Relaxed structures from a DFT study of the aqueous cleavage of the Al-O bond of Al(OH)2(H2O)-OSi(OH)3 (a cluster model of a silicate of Al) by oxalic acid; 3 further explicit waters

They can include metastable forms and fragments. Learned potentials proposed many of the starting structures.

The reactants' complex (1 Al, 2 C, 15 H, 14 O and 1 Si atoms, singlet), relaxed in B3LYP-D4 in a continuum of water:
33
pbc="F F F"
O -0.767 1.116 1.651
Si -2.171 0.427 1.1
O -2.631 -0.646 2.252
O -3.364 1.551 0.964
O -1.95 -0.229 -0.339
Al -0.841 -0.957 -1.48
O -0.465 0.807 -2.273
O -1.206 -1.681 -3.032
O 0.933 -0.988 -0.857
O 0.539 2.35 -0.407
C 1.713 2.788 -0.289
O 2.108 3.768 0.364
C 2.836 2.008 -1.046
O 4.003 2.621 -1.044
O 2.683 0.928 -1.586
O -0.861 -2.762 1.974
O -1.102 -2.721 -0.67
O 1.116 -0.918 1.784
H -0.296 1.675 0.988
H -2.094 -1.469 2.298
H -3.615 2.052 1.754
H 0.07 0.831 -3.083
H -1.181 -1.115 -3.813
H 1.07 -1.059 0.135
H 1.532 -0.255 -1.157
H -0.033 1.443 -1.623
H 3.902 3.446 -0.516
H -0.016 -2.268 2.092
H -0.784 -3.583 2.484
H -0.648 -3.474 -1.08
H -1.01 -2.825 0.322
H 1.965 -0.751 2.221
H 0.564 -0.11 1.911

The products' complex (1 Al, 2 C, 15 H, 14 O and 1 Si atoms, singlet), relaxed in B3LYP-D4 in a continuum of water:
33
pbc="F F F"
O -2.774 -1.055 0.672
Si -2.862 0.485 0.139
O -4.364 1.079 0.408
O -1.788 1.429 0.941
O -2.692 0.591 -1.483
Al 1.61 0.289 0.474
O 0.412 0.286 1.766
O 1.853 2.174 0.473
O 0.961 0.471 -1.253
O 1.663 -1.597 0.225
C 2.82 -2.15 0.403
O 3.077 -3.342 0.321
C 3.907 -1.089 0.756
O 5.071 -1.395 0.957
O 3.414 0.112 0.805
O -0.726 -1.138 -2.343
O -0.785 -2.704 -0.171
O -0.312 3.442 -0.118
H -2.033 -1.652 0.4
H -4.597 1.339 1.311
H -0.961 0.982 1.31
H 1.037 2.758 0.288
H 2.355 2.575 1.2
H 0.35 -0.204 -1.711
H 0.755 1.347 -1.618
H -0.973 2.798 0.242
H 0.167 -0.585 2.11
H -2.031 0 -1.91
H -0.802 -1.9 -1.714
H -0.86 -3.664 -0.066
H 0.142 -2.46 0.065
H -0.553 -1.503 -3.224
H -0.481 4.278 0.343

An intermediate (1 Al, 2 C, 15 H, 14 O and 1 Si atoms, singlet), relaxed in B3LYP-D4 in a continuum of water:
33
pbc="F F F"
O 2.916 -0.296 1.469
Si 1.733 0.764 0.997
O 2.413 2.01 0.145
O 0.998 1.382 2.333
O 0.745 -0.01 0.03
Al -0.975 -0.491 -0.102
O -1.451 1.249 -0.854
O -0.588 -2.296 0.504
O -0.829 -1.151 -1.916
O -2.824 -0.939 -0.115
C -3.5 -0.647 0.942
O -4.699 -0.845 1.114
C -2.619 0.015 2.05
O -3.094 0.363 3.126
O -1.391 0.132 1.682
O 0.627 2.561 -1.888
O 1.732 -2.807 1.625
O 0.539 0.367 -3.553
H 3.518 -0.049 2.188
H 2.932 2.687 0.605
H 0.069 1.073 2.416
H 0.299 -2.501 0.938
H -1.273 -2.8 0.969
H -0.278 -0.603 -2.563
H -0.544 -2.074 -2.006
H 2.259 -1.975 1.588
H -2.228 1.306 -1.432
H 1.429 0.028 -3.733
H 1.336 2.522 -1.203
H 2.24 -3.455 1.113
H -0.723 1.796 -1.266
H 0.559 3.487 -2.167
H 0.674 1.198 -3.038

An intermediate (1 Al, 2 C, 15 H, 14 O and 1 Si atoms, singlet), relaxed in B3LYP-D4 in a continuum of water:
33
pbc="F F F"
O -2.228 1.841 1.439
Si -2.091 0.378 0.684
O -2.431 -0.808 1.771
O -3.27 0.416 -0.48
O -0.713 0.152 -0.046
Al 0.839 -0.283 -0.763
O 0.609 -2.167 -0.302
O 2.569 -0.851 -1.545
O 0.143 -0.648 -2.531
O 1.566 2.793 0.816
C 1.616 2.194 1.932
O 1.721 2.731 3.049
C 1.524 0.628 1.9
O 1.166 0.036 2.926
O 1.838 0.046 0.801
O -0.129 -2.239 2.227
O 1.15 1.534 -1.357
O -2.23 0.318 -3.02
H -1.731 1.966 2.261
H -1.686 -1.417 1.983
H -4.175 0.666 -0.245
H 3.373 -0.616 -1.053
H 2.747 -0.666 -2.482
H -0.772 -0.259 -2.73
H 0.116 -1.576 -2.815
H -0.019 -3.007 2.807
H 0.337 -2.306 0.654
H -2.681 0.408 -2.145
H 1.351 2.087 -0.513
H 1.877 1.688 -1.98
H 1.368 -2.749 -0.465
H 0.431 -1.509 2.599
H -2.184 1.218 -3.377

An intermediate (1 Al, 2 C, 15 H, 14 O and 1 Si atoms, singlet), relaxed in B3LYP-D4 in a continuum of water:
33
pbc="F F F"
O -0.7 -2.605 2.003
Si 0.099 -1.173 1.963
O 1.676 -1.365 2.355
O -0.72 -0.111 2.848
O 0.157 -0.58 0.411
Al -0.563 1.079 -0.401
O -2.069 0.043 -1.084
O -1.475 1.551 1.088
O 1.019 2.011 0.26
O -0.737 3.575 -3.429
C -0.555 2.673 -2.616
O -1.081 2.581 -1.445
C 0.388 1.471 -2.939
O 0.98 1.383 -4.008
O 0.445 0.625 -1.965
O 3.149 0.6 0.929
O -2.947 -2.02 0.312
O 1.524 -1.791 -1.388
H -0.248 -3.418 1.728
H 1.948 -1.828 3.163
H -1.108 0.642 2.264
H -2.019 -0.254 -2.006
H -2.436 1.589 0.995
H 0.861 2.617 1.001
H 1.843 1.48 0.49
H -3.702 -1.781 0.871
H -2.402 -0.739 -0.545
H 2.802 -0.146 1.463
H 3.551 0.186 0.15
H -2.268 -2.358 0.932
H 2.475 -1.818 -1.198
H 1.391 -1 -1.954
H 0.725 -1.12 -0.249
